Relaxed structures from a DFT study of interstitial F in amorphous In2O3

They can include metastable forms and reference structures, such as a clean host or a free molecule. Learned potentials proposed many of the starting structures, and made any amorphous part.

A periodic cell (FIn72O108, charge -1), relaxed in r2SCAN:
181
Lattice="13.4645 0 0 0 13.4645 0 0 0 13.4645" pbc="T T T"
O 0.558 4.305 0.097
O 8.376 1.656 0.208
O 2.818 1.972 0.186
In 7.071 0.005 0.277
In 0.897 0.642 0.328
In 7.746 5.128 0.31
In 13.412 6.598 0.297
In 10.387 1.057 0.456
In 4.723 3.009 0.527
In 3.897 13.419 0.548
In 10.426 7.702 0.613
O 4.26 7.874 0.601
O 5.57 11.936 0.638
O 11.489 5.885 0.718
In 8.911 10.622 0.709
In 3.277 6.047 0.922
O 12.513 8.467 0.86
In 6.386 7.825 0.951
O 2.057 12.482 0.989
O 12.353 0.415 1.088
O 11.372 2.92 1.111
O 9.947 12.509 1.173
O 8.533 6.969 1.295
O 6.076 5.789 1.53
O 13.087 10.998 1.717
O 10.161 9.425 1.832
O 2.087 9.257 1.897
O 3.451 4.17 1.981
O 1.26 6.006 2.028
In 1.305 3.869 2.107
O 8.831 4.365 2.134
O 0.955 1.799 2.234
O 5.998 2.984 2.247
O 7.214 0.413 2.342
In 10.992 4.638 2.258
In 8.1 2.46 2.427
In 11.724 12.351 2.431
O 4.038 0.779 2.484
O 5.896 9.066 2.602
O 8.02 11.094 2.641
In 1.706 11.224 2.623
In 5.937 11.165 2.648
O 9.961 1.349 2.764
In 12.288 1.825 2.81
In 12.501 9.226 2.823
In 3.895 8.821 2.978
O 3.784 6.678 3.144
In 5.189 4.93 3.182
O 3.861 10.998 3.168
O 12.765 3.844 3.308
In 8.465 6.256 3.3
In 8.875 12.989 3.273
In 5.67 1.207 3.7
In 2.4 1.236 3.753
O 10.485 5.918 3.789
In 1.823 6.916 3.844
O 12.554 0.125 3.903
In 9.279 9.726 3.853
O 10.447 11.67 3.945
O 0.011 7.827 4.107
O 1.946 12.71 4.169
O 8.137 8.056 4.257
O 0.176 10.698 4.259
O 6.872 5.626 4.424
O 11.132 8.958 4.374
O 5.967 12.473 4.38
O 7.359 2.229 4.5
O 1.837 3.102 4.528
O 2.668 8.78 4.806
In 3.919 12.162 4.939
O 4.87 3.901 4.963
In 11.619 7.102 5.111
O 4.102 0.877 5.177
In 0.044 3.856 5.341
In 0.106 12.559 5.397
O 8.616 13.172 5.414
O 1.607 5.574 5.456
In 6.871 4.053 5.746
In 6.736 8.184 5.72
O 5.639 9.991 5.652
In 0.662 9.347 5.761
O 8.667 10.429 5.779
In 3.117 4.143 5.938
In 10.25 11.966 6.058
O 11.99 2.666 6.174
O 12.444 5.42 6.165
In 6.988 11.633 6.165
In 8.376 1.538 6.327
O 8.916 3.543 6.327
O 1.166 0.537 6.529
O 4.995 7.321 6.556
In 3.885 9.179 6.616
In 10.722 4.33 6.716
O 10.076 6.496 6.704
O 12.866 7.959 6.765
O 3.378 11.479 6.8
O 11.936 13.042 6.782
O 6.505 2.364 7.127
In 4.688 1.199 7.177
O 0.507 11.026 7.249
In 1.191 6.545 7.284
O 3.521 2.815 7.424
O 1.943 8.533 7.356
O 5.94 13.007 7.457
In 13.037 1.457 7.587
O 6.913 5.185 7.636
O 7.676 8.279 7.6
O 10.759 10.684 7.586
O 2.976 5.451 7.828
O 0.713 3.386 8.001
In 1.919 12.689 8.007
In 8.535 6.514 8.12
In 9.003 9.784 8.144
O 8.93 0.785 8.166
In 4.993 6.097 8.248
In 11.629 7.032 8.174
O 7.759 11.426 8.21
O 4.586 9.663 8.537
In 12.254 11.699 8.57
In 4.678 11.685 8.714
O 3.699 0.167 8.809
O 10.929 4.992 8.76
In 6.839 3.374 8.93
O 0.008 6.338 8.984
In 1.202 9.602 9.038
In 2.689 3.679 9.088
O 0.207 13.335 9.11
O 10.27 8.189 9.171
In 7.358 13.226 9.258
O 12.017 2.125 9.364
In 12.891 4.201 9.46
O 5.111 4.336 9.588
O 2.384 11.263 9.561
In 10.085 1.436 9.784
O 12.768 9.996 9.815
O 8.73 3.2 9.953
O 6.381 1.648 10.123
O 8.299 6.237 10.14
O 11.14 12.84 10.075
O 4.887 6.86 10.164
O 2.283 8.252 10.2
In 4.37 8.807 10.389
F 9.193 10.303 10.352
O 5.743 12.326 10.49
O 1.375 4.638 10.592
O 3.155 2.447 10.665
In 9.838 4.948 10.746
In 4.515 0.86 10.817
O 6.431 9.317 10.768
O 8.636 0.364 10.943
In 12.791 0.54 10.925
In 1.08 6.741 10.889
In 11.335 8.815 10.94
O 11.84 4.579 11.227
In 7.846 7.984 11.428
In 9.743 12.051 11.404
In 5.329 5.306 11.493
In 2.127 11.607 11.602
O 12.763 7.424 11.714
In 7.799 2.472 11.8
O 11.062 1.542 11.962
O 3.949 10.141 12.032
O 3.299 13.162 12.013
O 9.824 7.867 12.094
O 0.351 1.949 12.154
In 2.06 3.355 12.21
In 6.074 10.824 12.173
O 0.202 12.558 12.241
O 1.143 9.964 12.368
O 10.946 10.561 12.379
O 9.091 4.168 12.514
O 6.708 6.611 12.527
O 6.347 3.779 12.647
O 8.015 11.88 12.685
In 12.251 3.331 12.752
O 3.758 4.686 12.773
O 1.865 6.976 12.927
O 5.469 1.14 12.996
In 12.871 10.672 13.134
In 2.645 8.951 13.322
O 7.367 9.374 13.354

A periodic cell (FIn72O108, charge -1), relaxed in HSE06:
181
Lattice="13.4645 0 0 0 13.4645 0 0 0 13.4645" pbc="T T T"
O 0.551 4.293 0.093
O 8.373 1.633 0.18
O 2.809 1.982 0.17
In 7.058 0.005 0.277
In 0.908 0.681 0.31
In 7.73 5.131 0.315
In 13.383 6.559 0.319
In 10.378 1.039 0.455
In 4.72 3.019 0.525
O 4.24 7.838 0.522
In 3.895 13.433 0.549
In 10.421 7.676 0.649
O 5.559 11.948 0.646
O 11.449 5.817 0.654
In 8.842 10.616 0.735
In 3.262 6.045 0.922
In 6.337 7.815 0.937
O 12.47 8.332 0.988
O 2.047 12.522 1
O 12.361 0.379 1.063
O 11.37 2.888 1.097
O 9.948 12.493 1.167
O 8.51 6.954 1.298
O 6.036 5.785 1.5
O 13.07 10.976 1.701
O 10.091 9.42 1.814
O 2.115 9.29 1.895
O 3.444 4.17 1.971
In 1.304 3.858 2.075
O 8.83 4.342 2.114
O 1.244 5.972 2.056
O 0.956 1.806 2.226
O 5.986 2.974 2.248
In 10.974 4.619 2.228
O 7.221 0.418 2.335
In 8.088 2.458 2.438
In 11.71 12.328 2.42
O 4.03 0.787 2.484
O 5.837 9.075 2.568
In 1.712 11.246 2.615
In 5.91 11.162 2.644
O 9.946 1.335 2.746
O 7.989 11.101 2.656
In 12.289 1.795 2.774
In 12.549 9.209 2.845
In 3.866 8.829 3.019
O 3.762 6.688 3.121
In 5.191 4.922 3.169
O 3.847 11.004 3.205
O 12.735 3.806 3.277
In 8.478 6.265 3.297
In 8.871 12.982 3.266
In 2.4 1.239 3.742
In 5.671 1.181 3.685
O 10.501 5.958 3.722
In 9.277 9.707 3.838
O 12.551 0.105 3.872
In 1.826 6.875 3.866
O 10.436 11.662 3.932
O 0.048 7.833 4.144
O 1.942 12.727 4.163
O 6.916 5.522 4.343
O 8.109 8.05 4.274
O 11.135 8.937 4.343
O 0.208 10.688 4.257
O 5.952 12.473 4.375
O 7.336 2.21 4.501
O 1.819 3.08 4.546
O 2.69 8.746 4.846
O 4.854 3.984 4.989
In 3.909 12.178 4.951
In 11.623 7.097 5.101
O 4.109 0.888 5.175
In 0.013 3.851 5.281
In 0.1 12.559 5.383
O 8.63 13.18 5.409
O 1.598 5.554 5.486
In 6.871 4.045 5.74
O 5.64 10.027 5.705
O 8.644 10.432 5.738
In 6.795 8.294 5.795
In 0.677 9.336 5.772
In 3.096 4.112 5.947
In 10.245 11.947 6.037
O 12.403 5.392 6.088
O 12.019 2.672 6.201
In 7.002 11.663 6.162
In 8.372 1.54 6.319
O 8.934 3.53 6.296
O 1.149 0.52 6.529
O 5.075 7.365 6.621
In 3.901 9.173 6.644
In 10.726 4.318 6.73
O 10.09 6.498 6.731
O 12.883 7.924 6.761
O 3.377 11.494 6.803
O 11.932 13.019 6.752
O 6.501 2.368 7.123
In 4.689 1.197 7.173
O 0.513 11.018 7.234
In 1.215 6.55 7.302
O 3.529 2.812 7.438
O 1.953 8.531 7.377
O 5.936 13.005 7.463
In 13.04 1.451 7.59
O 6.938 5.176 7.632
O 7.75 8.306 7.643
O 10.761 10.694 7.569
O 2.989 5.436 7.833
In 1.911 12.69 7.997
O 0.716 3.345 8.075
In 8.534 6.505 8.113
O 8.888 0.822 8.171
In 11.636 7.042 8.187
In 9.043 9.809 8.207
O 7.808 11.454 8.178
In 5.006 6.072 8.255
O 4.555 9.686 8.566
In 12.26 11.696 8.556
In 4.665 11.7 8.709
O 3.695 0.172 8.803
O 10.952 4.983 8.752
In 6.85 3.345 8.927
O 0.013 6.327 8.978
In 1.219 9.611 9.045
In 2.655 3.664 9.083
O 0.197 13.341 9.087
O 10.358 8.247 9.209
In 7.359 13.212 9.26
O 11.99 2.11 9.355
In 12.888 4.198 9.471
O 5.18 4.348 9.604
O 2.374 11.282 9.554
In 10.074 1.409 9.779
O 12.802 10.016 9.806
O 8.722 3.183 9.96
O 6.385 1.639 10.146
O 8.392 6.285 10.136
O 11.15 12.837 10.068
O 4.844 6.843 10.161
O 2.266 8.273 10.243
In 4.379 8.792 10.396
F 9.154 10.341 10.374
O 5.749 12.31 10.472
O 1.378 4.657 10.601
O 3.17 2.468 10.662
In 9.835 4.909 10.732
In 4.514 0.874 10.81
O 6.432 9.287 10.791
O 8.643 0.329 10.922
In 12.788 0.57 10.893
In 1.076 6.746 10.905
In 11.392 8.836 10.983
O 11.82 4.538 11.218
In 9.757 12.06 11.416
In 5.321 5.313 11.503
In 7.871 7.988 11.455
In 2.191 11.599 11.589
O 12.767 7.414 11.73
In 7.782 2.488 11.81
O 11.065 1.515 11.97
O 3.949 10.13 12.025
O 3.344 13.154 12.012
O 0.346 1.972 12.134
In 2.063 3.37 12.199
O 9.825 8 12.154
In 6.07 10.815 12.167
O 0.274 12.638 12.194
O 11.04 10.624 12.323
O 1.15 10.036 12.425
O 9.048 4.179 12.494
O 6.722 6.603 12.509
O 6.331 3.782 12.657
O 8.011 11.877 12.699
In 12.245 3.319 12.752
O 3.75 4.689 12.771
O 5.462 1.148 13.017
O 1.823 6.974 12.958
In 12.912 10.888 13.096
In 2.623 8.941 13.322
O 7.305 9.383 13.379
